Relaxed structures from a DFT study of Re at the coincidence interface of Mo(001) with TiN(001)

They can include metastable forms and reference structures, such as a clean host or a free molecule. Learned potentials proposed many of the starting structures, and made any amorphous part.

A periodic cell (127 Mo and 1 Re atoms), relaxed in r2SCAN:
128
Lattice="12.6031 0 0 0 12.6031 0 0 0 12.6031" pbc="T T T"
Re -0.001 0 -0.001
Mo 3.142 0.001 0
Mo 6.301 0 0
Mo 9.46 0.001 0
Mo 0 3.143 0
Mo 3.15 3.15 0
Mo 6.301 3.151 0
Mo 9.453 3.151 0
Mo 0 6.302 0
Mo 3.15 6.302 0
Mo 6.301 6.302 -0.001
Mo 9.452 6.302 0
Mo 0 9.461 0
Mo 3.15 9.454 0
Mo 6.301 9.453 0
Mo 9.453 9.454 -0.001
Mo 1.573 1.574 1.573
Mo 4.724 1.576 1.575
Mo 7.878 1.576 1.575
Mo 11.029 1.574 1.573
Mo 1.575 4.725 1.575
Mo 4.726 4.727 1.575
Mo 7.877 4.727 1.575
Mo 11.028 4.725 1.575
Mo 1.575 7.879 1.575
Mo 4.726 7.878 1.575
Mo 7.877 7.878 1.575
Mo 11.027 7.88 1.575
Mo 1.573 11.03 1.573
Mo 4.724 11.028 1.575
Mo 7.879 11.028 1.575
Mo 11.03 11.031 1.573
Mo 0 0.001 3.142
Mo 3.15 0 3.15
Mo 6.301 0.001 3.15
Mo 9.453 0.001 3.149
Mo 0 3.151 3.149
Mo 0 6.302 3.15
Mo 0 9.454 3.149
Mo 3.152 3.153 3.152
Mo 6.301 3.151 3.15
Mo 9.45 3.153 3.152
Mo 3.15 6.302 3.15
Mo 6.301 6.302 3.15
Mo 9.452 6.302 3.15
Mo 3.153 9.451 3.152
Mo 6.301 9.453 3.15
Mo 9.45 9.451 3.153
Mo 1.575 1.576 4.724
Mo 4.726 1.576 4.726
Mo 7.877 1.576 4.726
Mo 11.027 1.576 4.724
Mo 1.575 4.727 4.726
Mo 4.726 4.726 4.725
Mo 7.877 4.726 4.725
Mo 11.028 4.727 4.726
Mo 1.575 7.878 4.726
Mo 4.726 7.878 4.725
Mo 7.877 7.878 4.725
Mo 11.028 7.877 4.726
Mo 1.575 11.028 4.724
Mo 4.726 11.028 4.726
Mo 7.877 11.028 4.726
Mo 11.027 11.028 4.724
Mo 0 0 6.301
Mo 3.15 0.001 6.301
Mo 6.301 0 6.301
Mo 9.452 0.001 6.301
Mo 0 3.151 6.301
Mo 3.15 3.151 6.301
Mo 6.301 3.151 6.301
Mo 9.452 3.151 6.301
Mo 0 6.302 6.301
Mo 3.15 6.302 6.301
Mo 6.301 6.302 6.301
Mo 9.452 6.302 6.301
Mo 0 9.453 6.301
Mo 3.15 9.453 6.301
Mo 6.301 9.453 6.301
Mo 9.452 9.453 6.301
Mo 1.575 1.576 7.878
Mo 4.726 1.576 7.877
Mo 7.877 1.576 7.876
Mo 11.027 1.576 7.878
Mo 1.575 4.727 7.877
Mo 4.726 4.726 7.877
Mo 7.877 4.726 7.877
Mo 11.028 4.727 7.877
Mo 1.575 7.877 7.877
Mo 4.725 7.878 7.877
Mo 7.877 7.878 7.877
Mo 11.028 7.878 7.876
Mo 1.575 11.028 7.878
Mo 4.726 11.028 7.877
Mo 7.877 11.028 7.876
Mo 11.028 11.028 7.878
Mo 3.152 3.153 9.45
Mo 9.45 3.153 9.45
Mo 3.152 9.451 9.45
Mo 9.45 9.451 9.45
Mo 0 0.001 9.46
Mo 3.149 0 9.453
Mo 6.301 0.001 9.452
Mo 9.453 0 9.453
Mo -0.001 3.15 9.453
Mo 6.301 3.151 9.452
Mo 0 6.302 9.453
Mo 3.15 6.302 9.452
Mo 6.301 6.302 9.452
Mo 9.452 6.302 9.452
Mo 0 9.454 9.453
Mo 6.301 9.453 9.452
Mo 1.573 1.574 11.03
Mo 4.724 1.576 11.027
Mo 7.878 1.576 11.027
Mo 11.03 1.574 11.029
Mo 1.575 4.725 11.027
Mo 4.726 4.726 11.027
Mo 7.877 4.727 11.027
Mo 11.027 4.725 11.027
Mo 1.575 7.879 11.027
Mo 4.726 7.877 11.027
Mo 7.877 7.877 11.027
Mo 11.028 7.879 11.027
Mo 1.573 11.03 11.029
Mo 4.724 11.028 11.027
Mo 7.878 11.028 11.027
Mo 11.03 11.03 11.029

A periodic cell (128 Mo and 1 Re atoms), relaxed in r2SCAN:
129
Lattice="12.6031 0 0 0 12.6031 0 0 0 12.6031" pbc="T T T"
Mo 3.158 0.001 0.003
Mo 0.019 3.139 0
Mo 6.312 3.059 0.009
Mo 3.172 3.15 0.001
Mo 0.004 6.291 0.002
Mo 9.545 6.291 0.009
Mo 9.45 9.432 0
Mo 12.601 9.445 0.001
Mo 3.149 9.454 0.006
Mo 0.009 12.593 0.001
Mo 6.311 12.598 0.002
Mo 5.511 7.079 0.345
Mo 7.896 1.546 1.585
Mo 1.585 1.578 1.574
Mo 4.731 1.569 1.581
Mo 11.038 1.565 1.567
Mo 1.572 4.713 1.584
Mo 4.743 4.715 1.581
Mo 11.057 4.706 1.585
Mo 1.531 7.886 1.597
Mo 7.885 7.862 1.581
Mo 11.032 7.872 1.582
Mo 7.889 11.031 1.582
Mo 11.025 11.018 1.575
Mo 1.553 11.051 1.569
Mo 4.718 11.071 1.596
Mo 7.987 4.615 1.783
Mo 4.436 8.176 2.019
Mo -0.001 0.001 3.149
Mo 3.146 0.031 3.164
Mo 6.31 0.005 3.158
Mo 0.02 3.14 3.153
Mo 6.305 3.118 3.176
Mo 9.498 3.105 3.19
Mo 3.164 3.15 3.151
Mo 3.101 6.268 3.207
Mo 6.309 6.297 3.168
Mo 9.485 6.297 3.176
Mo 12.599 6.293 3.158
Mo 9.454 9.438 3.151
Mo 6.338 9.506 3.208
Mo 12.572 9.457 3.163
Mo 9.463 12.582 3.151
Mo 3.011 9.591 3.278
Mo 1.583 1.579 4.729
Mo 4.732 1.576 4.73
Mo 7.888 1.556 4.731
Mo 11.045 1.557 4.719
Mo 1.583 4.714 4.73
Mo 4.737 4.722 4.733
Mo 11.045 4.714 4.73
Mo 7.881 7.865 4.733
Mo 11.028 7.871 4.73
Mo 7.891 11.019 4.73
Mo 11.023 11.02 4.728
Mo 7.89 4.712 4.758
Mo 1.551 7.874 4.759
Mo 4.727 7.875 4.79
Mo 1.541 11.062 4.758
Mo 4.731 11.053 4.757
Mo 3.162 0.01 6.311
Mo 0.026 3.141 6.297
Mo 3.165 3.147 6.303
Mo 6.31 3.135 6.293
Mo 9.477 3.125 6.286
Mo 0.009 6.291 6.303
Mo 3.153 6.292 6.314
Mo 6.311 6.292 6.305
Mo 9.466 6.292 6.292
Mo 6.311 9.45 6.313
Mo 9.456 9.437 6.303
Mo 12.592 9.441 6.311
Mo 3.141 9.461 6.322
Mo 0.009 12.593 6.305
Mo 6.311 12.594 6.303
Mo 9.46 12.576 6.296
Mo 7.89 1.535 7.849
Mo 7.894 4.708 7.814
Mo 11.066 4.71 7.847
Mo 4.73 7.872 7.843
Mo 11.069 1.533 7.855
Mo 1.595 1.566 7.879
Mo 4.73 1.566 7.875
Mo 1.591 4.713 7.875
Mo 4.74 4.719 7.875
Mo 1.575 7.87 7.875
Mo 7.884 7.862 7.875
Mo 11.037 7.87 7.875
Mo 1.572 11.03 7.886
Mo 4.732 11.029 7.875
Mo 7.889 11.01 7.875
Mo 11.036 11.008 7.879
Mo 9.587 3.014 9.341
Mo 0.045 3.128 9.444
Mo 6.293 3.082 9.396
Mo 0.017 6.29 9.448
Mo 3.134 6.282 9.428
Mo 6.311 6.287 9.442
Mo 9.518 6.305 9.396
Mo 3.125 9.476 9.417
Mo 6.321 9.467 9.428
Mo 6.312 12.583 9.448
Mo 9.473 12.556 9.443
Mo 3.159 0.001 9.454
Mo 3.169 3.146 9.455
Mo 9.456 9.432 9.455
Mo 12.601 9.443 9.452
Mo 0.017 12.585 9.457
Mo 8.149 4.448 10.633
Mo 4.63 7.972 10.803
Mo 7.904 1.522 11.01
Mo 11.064 1.537 11.032
Mo 1.596 1.566 11.03
Mo 4.734 1.56 11.024
Mo 1.586 4.709 11.021
Mo 4.744 4.73 11.032
Mo 11.082 4.696 11.008
Mo 1.557 7.878 11.018
Mo 7.869 7.859 11.031
Mo 11.042 7.867 11.023
Mo 1.584 11.018 11.036
Mo 4.724 11.044 11.018
Mo 7.891 11.017 11.022
Mo 11.035 11.006 11.03
Re 7.044 5.567 12.308
Mo 9.482 3.119 12.598
Mo 3.054 6.29 12.593
Mo 6.311 9.544 12.594
Mo 9.462 12.584 12.602

A periodic cell (73 Mo, 36 N, 1 Re and 36 Ti atoms), relaxed in r2SCAN with the first 26 atoms held:
146
Lattice="6.3013 6.3013 0 -6.3013 6.3013 0 -0.3913 -0.3913 23.6406" pbc="T T T"
Ti 0.128 2.231 19.224
N -2.032 6.373 19.151
Ti 2.118 4.221 19.257
N -4.114 4.291 19.339
Ti 0.077 6.375 19.267
Ti -2.03 8.482 19.267
Ti 2.101 8.51 19.252
Ti 0.106 10.506 19.252
Ti -2.035 4.213 19.351
N 0.045 4.298 19.352
N 4.235 4.281 19.358
N 2.178 6.338 19.358
Ti -4.191 6.37 19.351
Ti 4.269 6.372 19.354
N 0.043 8.448 19.354
N -4.107 8.45 19.352
N 0.029 0.049 19.465
N -2.054 2.132 19.465
Mo -3.588 4.816 21.495
Mo -0.289 4.812 21.5
Mo 2.977 5.08 21.509
Mo -3.592 8.115 21.5
Mo -0.277 8.128 21.508
Mo -0.518 1.585 21.584
Mo 3.044 7.966 21.555
Mo -0.438 11.449 21.555
Mo 0.068 2.171 0.989
Mo -3.087 5.318 0.976
Mo 0.055 5.322 0.971
Mo 3.194 5.297 0.978
Mo -3.081 8.459 0.973
Mo 0.048 8.453 0.971
Mo 3.191 8.469 0.994
Mo 0.065 11.596 0.993
Mo -1.52 3.744 2.525
Mo 1.634 3.737 2.517
Mo -4.662 6.884 2.525
Mo -1.518 6.887 2.508
Mo 1.625 6.884 2.525
Mo -1.52 10.029 2.524
Mo 1.631 10.035 2.534
Mo 4.781 6.884 2.573
Mo 0.058 2.163 4.116
Mo -3.093 5.31 4.128
Mo 0.056 5.319 4.126
Mo 3.206 5.309 4.128
Mo -3.086 8.461 4.128
Mo 0.056 8.461 4.136
Mo 3.199 8.462 4.135
Mo 0.057 11.603 4.134
Mo -1.525 3.743 5.668
Mo 1.641 3.744 5.665
Mo -4.663 6.877 5.665
Mo -1.522 6.884 5.695
Mo 1.637 6.883 5.696
Mo 4.772 6.876 5.683
Mo -1.521 10.041 5.697
Mo 1.634 10.038 5.7
Mo 0.058 2.161 7.188
Mo -3.091 5.312 7.273
Mo 0.058 5.35 7.282
Mo 3.208 5.308 7.27
Mo -3.054 8.462 7.281
Mo 0.055 8.459 7.264
Mo 3.17 8.461 7.281
Mo 0.058 11.575 7.282
Mo -1.393 3.615 8.738
Mo 1.513 3.615 8.738
Mo -4.788 7.008 8.736
Mo 4.906 7.009 8.742
Mo -1.604 6.801 8.87
Mo 1.721 6.797 8.865
Mo -1.606 10.124 8.867
Mo 1.724 10.125 8.864
Re 0.062 8.465 10.006
Mo 0.058 2.156 10.551
Mo 0.063 5.711 10.632
Mo -2.702 8.465 10.627
Mo 2.815 8.46 10.629
Mo 0.059 11.219 10.628
Mo -2.174 4.387 10.991
Mo 2.288 4.394 10.994
Mo -4.017 6.231 10.992
Mo 4.132 6.234 10.999
Ti 0.06 8.464 12.488
N 0.059 6.357 12.826
N -2.048 8.463 12.824
N 2.165 8.461 12.84
N 0.057 10.569 12.84
N 0.055 2.158 12.887
Ti 0.057 0.116 12.974
Ti -1.987 2.161 12.975
Ti 2.101 2.164 12.978
Ti -4.2 4.203 13.014
Ti 0.06 4.203 12.977
N -2.044 4.264 13.015
N 2.162 4.264 13.024
N -4.141 6.36 13.016
Ti -1.985 6.419 13.001
Ti 2.105 6.419 13.015
N 4.258 6.361 13.029
Ti -1.985 10.508 13.013
Ti -2.038 4.254 15.045
Ti -4.15 6.365 15.044
N -2.046 6.359 15.041
Ti 0.06 6.393 15.045
Ti -2.011 8.466 15.045
N 0.06 8.464 15.05
N -2.054 2.161 15.087
Ti 0.059 2.162 15.118
N -4.139 4.265 15.07
N 0.057 4.275 15.075
Ti 2.152 4.255 15.063
N 4.258 4.267 15.072
N -6.243 6.351 15.088
N 2.163 6.362 15.072
Ti 4.267 6.369 15.064
N -4.129 8.461 15.074
Ti 2.128 8.465 15.07
Ti 0.059 10.533 15.07
Ti 0.041 0.058 17.247
Ti -2.046 2.144 17.247
N 0.057 2.161 17.189
N -2.044 4.25 17.206
Ti -4.126 4.279 17.176
Ti 0.039 4.282 17.197
N 2.159 4.262 17.184
Ti 4.26 4.288 17.196
N -4.155 6.361 17.206
Ti -2.049 6.356 17.183
N 0.066 6.365 17.182
Ti 2.183 6.364 17.194
N 4.263 6.367 17.226
Ti -4.124 8.443 17.197
N -2.04 8.471 17.181
Ti 0.046 8.45 17.204
N 2.16 8.464 17.184
N 0.059 10.564 17.184
Mo -1.913 6.493 22.947
Mo 1.241 3.345 22.989
Mo -1.909 3.368 23.027
Mo -5.038 6.496 23.026
Mo 1.222 6.498 22.988
Mo -1.907 9.629 22.988
Mo 1.232 9.637 22.999
Mo 4.384 6.488 23.176

A periodic cell (73 Mo, 36 N, 1 Re and 36 Ti atoms), relaxed in r2SCAN with the first 26 atoms held:
146
Lattice="6.3013 6.3013 0 -6.3013 6.3013 0 -0.3913 -0.3913 23.6406" pbc="T T T"
Ti 0.128 2.231 19.224
N -2.032 6.373 19.151
Ti 2.118 4.221 19.257
N -4.114 4.291 19.339
Ti 0.077 6.375 19.267
Ti -2.03 8.482 19.267
Ti 2.101 8.51 19.252
Ti 0.106 10.506 19.252
Ti -2.035 4.213 19.351
N 0.045 4.298 19.352
N 4.235 4.281 19.358
N 2.178 6.338 19.358
Ti -4.191 6.37 19.351
Ti 4.269 6.372 19.354
N 0.043 8.448 19.354
N -4.107 8.45 19.352
N 0.029 0.049 19.465
N -2.054 2.132 19.465
Mo -3.588 4.816 21.495
Mo -0.289 4.812 21.5
Mo 2.977 5.08 21.509
Mo -3.592 8.115 21.5
Mo -0.277 8.128 21.508
Mo -0.518 1.585 21.584
Mo 3.044 7.966 21.555
Mo -0.438 11.449 21.555
Mo 0.068 2.171 0.99
Mo -3.088 5.318 0.978
Mo 0.054 5.321 0.973
Mo 3.194 5.297 0.98
Mo -3.081 8.458 0.975
Mo 0.048 8.453 0.974
Mo 3.191 8.468 0.997
Mo 0.064 11.596 0.996
Mo -1.521 3.744 2.527
Mo 1.633 3.736 2.517
Mo -4.662 6.883 2.527
Mo -1.519 6.885 2.511
Mo 1.624 6.883 2.527
Mo -1.52 10.028 2.526
Mo 1.63 10.034 2.534
Mo 4.78 6.883 2.577
Mo 0.057 2.161 4.118
Mo -3.094 5.31 4.134
Mo 0.055 5.319 4.129
Mo 3.204 5.307 4.135
Mo -3.087 8.46 4.13
Mo 0.054 8.459 4.141
Mo 3.197 8.461 4.142
Mo 0.056 11.601 4.142
Mo -1.526 3.743 5.67
Mo 1.639 3.743 5.661
Mo -4.664 6.877 5.669
Mo -1.523 6.882 5.699
Mo 1.635 6.881 5.699
Mo 4.77 6.874 5.689
Mo -1.524 10.039 5.699
Mo 1.632 10.037 5.695
Mo 0.062 2.165 7.18
Mo -3.098 5.305 7.289
Mo 0.054 5.344 7.292
Mo 3.202 5.303 7.282
Mo 3.173 8.448 7.293
Mo -3.061 8.458 7.29
Mo 0.056 8.461 7.262
Mo 0.045 11.578 7.295
Mo -1.396 3.592 8.739
Mo 1.506 3.61 8.743
Mo -4.812 7.007 8.738
Re 4.907 7.011 8.726
Mo -1.612 6.794 8.879
Mo 1.735 6.784 8.876
Mo -1.619 10.138 8.879
Mo 1.73 10.132 8.869
Mo 0.066 8.469 9.979
Mo 0.035 2.133 10.555
Mo 0.06 5.674 10.623
Mo -2.741 8.463 10.616
Mo 2.846 8.457 10.62
Mo 0.056 11.252 10.617
Mo -2.174 4.386 10.995
Mo 2.292 4.398 11
Mo -4.018 6.229 10.995
Mo 4.137 6.239 11
Ti 0.061 8.464 12.538
N 0.059 6.351 12.821
N -2.054 8.462 12.817
N 2.171 8.461 12.834
N 0.057 10.574 12.834
N 0.056 2.158 12.886
Ti 0.057 0.114 12.98
Ti -1.989 2.16 12.981
Ti 2.102 2.164 12.982
Ti -4.203 4.2 13.003
Ti 0.061 4.204 12.981
N -2.045 4.263 13.016
N 2.162 4.264 13.027
N -4.142 6.359 13.016
Ti -1.982 6.422 12.99
Ti 2.103 6.421 13.003
N 4.257 6.359 13.03
Ti -1.983 10.506 13.001
Ti -2.039 4.256 15.045
Ti -4.148 6.363 15.045
N -2.044 6.36 15.037
Ti 0.061 6.389 15.043
Ti -2.015 8.465 15.043
N 0.06 8.464 15.03
N -2.054 2.16 15.088
Ti 0.059 2.162 15.119
N -4.14 4.264 15.067
N 0.057 4.274 15.075
Ti 2.155 4.257 15.063
N 4.26 4.265 15.068
N -6.243 6.351 15.088
N 2.162 6.363 15.069
Ti 4.264 6.366 15.064
N -4.13 8.46 15.074
Ti 2.131 8.464 15.069
Ti 0.058 10.536 15.069
Ti 0.041 0.057 17.245
Ti -2.047 2.144 17.244
N 0.057 2.16 17.19
N -2.044 4.25 17.206
Ti -4.126 4.279 17.177
Ti 0.039 4.283 17.195
N 2.159 4.262 17.184
Ti 4.26 4.288 17.198
N -4.155 6.361 17.206
Ti -2.049 6.356 17.183
N 0.065 6.365 17.18
Ti 2.184 6.364 17.197
N 4.262 6.366 17.226
Ti -4.123 8.443 17.195
N -2.04 8.471 17.179
Ti 0.046 8.45 17.2
N 2.159 8.464 17.183
N 0.059 10.563 17.182
Mo -1.913 6.493 22.946
Mo 1.241 3.344 22.989
Mo -1.909 3.367 23.027
Mo -5.039 6.496 23.026
Mo 1.222 6.497 22.988
Mo -1.907 9.628 22.988
Mo 1.232 9.636 22.999
Mo 4.383 6.487 23.176

A periodic cell (73 Mo, 36 N, 1 Re and 36 Ti atoms), relaxed in r2SCAN with the first 26 atoms held:
146
Lattice="6.3013 6.3013 0 -6.3013 6.3013 0 -0.3913 -0.3913 23.6406" pbc="T T T"
Ti 0.128 2.231 19.224
N -2.032 6.373 19.151
Ti 2.118 4.221 19.257
N -4.114 4.291 19.339
Ti 0.077 6.375 19.267
Ti -2.03 8.482 19.267
Ti 2.101 8.51 19.252
Ti 0.106 10.506 19.252
Ti -2.035 4.213 19.351
N 0.045 4.298 19.352
N 4.235 4.281 19.358
N 2.178 6.338 19.358
Ti -4.191 6.37 19.351
Ti 4.269 6.372 19.354
N 0.043 8.448 19.354
N -4.107 8.45 19.352
N 0.029 0.049 19.465
N -2.054 2.132 19.465
Mo -3.588 4.816 21.495
Mo -0.289 4.812 21.5
Mo 2.977 5.08 21.509
Mo -3.592 8.115 21.5
Mo -0.277 8.128 21.508
Mo -0.518 1.585 21.584
Mo 3.044 7.966 21.555
Mo -0.438 11.449 21.555
Mo 0.069 2.172 0.99
Mo -3.087 5.319 0.978
Mo 0.056 5.322 0.974
Mo 3.195 5.298 0.98
Mo -3.081 8.46 0.976
Mo 0.049 8.454 0.974
Mo 3.192 8.47 0.996
Mo 0.066 11.597 0.995
Mo -1.519 3.746 2.527
Mo 1.635 3.738 2.522
Mo -4.66 6.885 2.527
Mo -1.516 6.888 2.508
Mo 1.626 6.885 2.527
Mo -1.519 10.03 2.527
Mo 1.632 10.036 2.536
Mo 4.782 6.885 2.572
Mo 0.06 2.164 4.118
Mo -3.093 5.312 4.134
Mo 0.057 5.322 4.133
Mo 3.207 5.311 4.136
Mo -3.084 8.462 4.135
Mo 0.058 8.463 4.141
Mo 3.2 8.463 4.138
Mo 0.059 11.604 4.138
Mo -1.525 3.745 5.67
Mo 1.643 3.747 5.671
Mo -4.662 6.879 5.669
Mo -1.519 6.886 5.69
Mo 1.639 6.885 5.699
Mo 4.774 6.878 5.679
Mo -1.52 10.044 5.699
Mo 1.636 10.041 5.704
Mo 0.055 2.159 7.18
Mo -3.084 5.319 7.289
Mo 0.072 5.348 7.296
Mo 3.214 5.315 7.282
Mo -3.057 8.476 7.295
Mo 0.054 8.459 7.263
Mo 3.177 8.466 7.29
Mo 0.063 11.582 7.291
Mo -1.37 3.618 8.739
Re 1.51 3.614 8.725
Mo -4.786 7.033 8.738
Mo 4.911 7.014 8.745
Mo -1.608 6.797 8.874
Mo 1.734 6.783 8.877
Mo -1.621 10.138 8.879
Mo 1.733 10.135 8.872
Mo 0.063 8.467 9.979
Mo 0.081 2.18 10.554
Mo 0.065 5.683 10.628
Mo -2.732 8.468 10.619
Mo 2.856 8.464 10.614
Mo 0.061 11.262 10.613
Mo -2.171 4.39 10.995
Mo 2.282 4.388 10.995
Mo -4.014 6.232 10.996
Mo 4.127 6.229 11.006
Ti 0.06 8.462 12.537
N 0.059 6.352 12.82
N -2.053 8.462 12.817
N 2.171 8.461 12.835
N 0.057 10.574 12.835
N 0.055 2.157 12.886
Ti 0.057 0.114 12.978
Ti -1.988 2.16 12.979
Ti 2.103 2.164 12.983
Ti -4.203 4.2 13.002
Ti 0.061 4.204 12.983
N -2.044 4.264 13.016
N 2.163 4.265 13.026
N -4.14 6.36 13.016
Ti -1.982 6.422 12.991
Ti 2.103 6.421 13.003
N 4.258 6.36 13.031
Ti -1.983 10.506 13.001
Ti -2.04 4.255 15.045
Ti -4.149 6.363 15.045
N -2.044 6.36 15.038
Ti 0.061 6.389 15.043
Ti -2.014 8.466 15.043
N 0.06 8.464 15.03
N -2.054 2.161 15.087
Ti 0.059 2.162 15.119
N -4.14 4.264 15.066
N 0.057 4.274 15.075
Ti 2.155 4.257 15.063
N 4.26 4.265 15.068
N -6.243 6.351 15.088
N 2.163 6.363 15.069
Ti 4.265 6.366 15.064
N -4.13 8.46 15.075
Ti 2.132 8.465 15.07
Ti 0.059 10.536 15.069
Ti 0.041 0.057 17.245
Ti -2.047 2.144 17.245
N 0.056 2.16 17.19
Ti -4.126 4.279 17.178
N -2.044 4.25 17.206
Ti 0.039 4.283 17.195
N 2.159 4.262 17.184
Ti 4.261 4.288 17.198
N -4.155 6.361 17.206
Ti -2.049 6.356 17.184
N 0.066 6.365 17.18
Ti 2.183 6.364 17.197
N 4.262 6.366 17.226
Ti -4.123 8.443 17.194
N -2.04 8.471 17.179
Ti 0.046 8.45 17.2
N 2.159 8.464 17.183
N 0.059 10.563 17.182
Mo -1.913 6.493 22.946
Mo 1.242 3.345 22.99
Mo -1.909 3.368 23.027
Mo -5.038 6.497 23.026
Mo 1.222 6.498 22.988
Mo -1.907 9.628 22.989
Mo 1.233 9.637 23
Mo 4.384 6.488 23.176

A periodic cell (73 Mo, 36 N, 1 Re and 36 Ti atoms), relaxed in r2SCAN with the first 26 atoms held:
146
Lattice="6.3013 6.3013 0 -6.3013 6.3013 0 -0.3913 -0.3913 23.6406" pbc="T T T"
Ti 0.128 2.231 19.224
N -2.032 6.373 19.151
Ti 2.118 4.221 19.257
N -4.114 4.291 19.339
Ti 0.077 6.375 19.267
Ti -2.03 8.482 19.267
Ti 2.101 8.51 19.252
Ti 0.106 10.506 19.252
Ti -2.035 4.213 19.351
N 0.045 4.298 19.352
N 4.235 4.281 19.358
N 2.178 6.338 19.358
Ti -4.191 6.37 19.351
Ti 4.269 6.372 19.354
N 0.043 8.448 19.354
N -4.107 8.45 19.352
N 0.029 0.049 19.465
N -2.054 2.132 19.465
Mo -3.588 4.816 21.495
Mo -0.289 4.812 21.5
Mo 2.977 5.08 21.509
Mo -3.592 8.115 21.5
Mo -0.277 8.128 21.508
Mo -0.518 1.585 21.584
Mo 3.044 7.966 21.555
Mo -0.438 11.449 21.555
Mo 0.066 2.173 0.99
Mo -3.09 5.32 0.978
Mo 0.053 5.324 0.974
Mo 3.192 5.3 0.98
Mo -3.083 8.462 0.975
Mo 0.046 8.455 0.974
Mo 3.189 8.471 0.997
Mo 0.062 11.598 0.996
Mo -1.523 3.747 2.529
Mo 1.631 3.74 2.519
Mo -4.665 6.887 2.525
Mo -1.52 6.889 2.51
Mo 1.622 6.887 2.525
Mo -1.523 10.032 2.527
Mo 1.628 10.037 2.536
Mo 4.778 6.887 2.575
Mo 0.054 2.166 4.118
Mo -3.098 5.315 4.135
Mo 0.053 5.325 4.133
Mo 3.202 5.312 4.134
Mo -3.09 8.465 4.13
Mo 0.051 8.465 4.141
Mo 3.194 8.465 4.142
Mo 0.053 11.606 4.138
Mo -1.53 3.748 5.673
Mo 1.638 3.749 5.668
Mo -4.668 6.883 5.662
Mo -1.527 6.888 5.696
Mo 1.631 6.887 5.691
Mo 4.768 6.879 5.686
Mo -1.526 10.045 5.702
Mo 1.63 10.044 5.702
Mo 0.059 2.161 7.18
Mo -3.1 5.321 7.286
Mo 3.198 5.318 7.286
Mo 0.041 5.35 7.295
Mo -3.064 8.469 7.29
Mo 0.053 8.461 7.262
Mo 3.17 8.478 7.293
Mo 0.051 11.584 7.291
Re -1.396 3.616 8.721
Mo 1.484 3.62 8.741
Mo -4.796 7.016 8.74
Mo 4.9 7.036 8.743
Mo -1.618 6.79 8.88
Mo 1.723 6.795 8.869
Mo -1.618 10.135 8.876
Mo 1.736 10.141 8.874
Mo 0.062 8.469 9.979
Mo 0.032 2.181 10.554
Mo 0.058 5.685 10.628
Mo -2.744 8.469 10.615
Mo 2.841 8.465 10.623
Mo 0.054 11.261 10.615
Mo -2.168 4.382 10.992
Mo 2.283 4.396 10.998
Mo -4.013 6.226 10.998
Mo 4.127 6.237 11.003
Ti 0.061 8.463 12.538
N 0.058 6.352 12.82
N -2.055 8.463 12.818
N 2.17 8.46 12.834
N 0.055 10.575 12.835
N 0.055 2.157 12.886
Ti 0.057 0.115 12.977
Ti -1.99 2.162 12.981
Ti 2.101 2.163 12.982
Ti -4.204 4.201 13.002
Ti 0.059 4.205 12.983
N -2.046 4.265 13.017
N 2.16 4.265 13.025
N -4.142 6.36 13.018
Ti -1.984 6.422 12.99
Ti 2.101 6.422 13.005
N 4.256 6.361 13.029
Ti -1.983 10.505 13.001
Ti -2.041 4.256 15.045
Ti -4.15 6.363 15.044
N -2.045 6.36 15.038
Ti 0.06 6.389 15.042
Ti -2.015 8.466 15.043
N 0.059 8.464 15.03
N -2.055 2.161 15.088
Ti 0.058 2.162 15.12
N -4.141 4.265 15.067
N 0.056 4.275 15.075
Ti 2.154 4.256 15.064
N 4.259 4.266 15.067
N -6.244 6.351 15.088
N 2.162 6.363 15.069
Ti 4.264 6.366 15.064
N -4.13 8.461 15.074
Ti 2.131 8.465 15.069
Ti 0.058 10.536 15.069
Ti 0.041 0.057 17.245
Ti -2.047 2.144 17.244
N 0.056 2.16 17.19
Ti -4.126 4.279 17.179
N -2.045 4.25 17.206
Ti 0.038 4.283 17.195
N 2.159 4.263 17.184
Ti 4.26 4.288 17.196
N -4.155 6.361 17.206
Ti -2.049 6.356 17.183
N 0.065 6.365 17.18
Ti 2.183 6.364 17.195
N 4.262 6.366 17.226
Ti -4.123 8.443 17.195
N -2.04 8.471 17.179
Ti 0.046 8.45 17.2
N 2.159 8.464 17.182
N 0.059 10.563 17.182
Mo -1.914 6.494 22.946
Mo 1.241 3.345 22.99
Mo -1.91 3.368 23.027
Mo -5.04 6.497 23.026
Mo 1.221 6.498 22.988
Mo -1.908 9.629 22.988
Mo 1.231 9.638 23
Mo 4.383 6.488 23.176
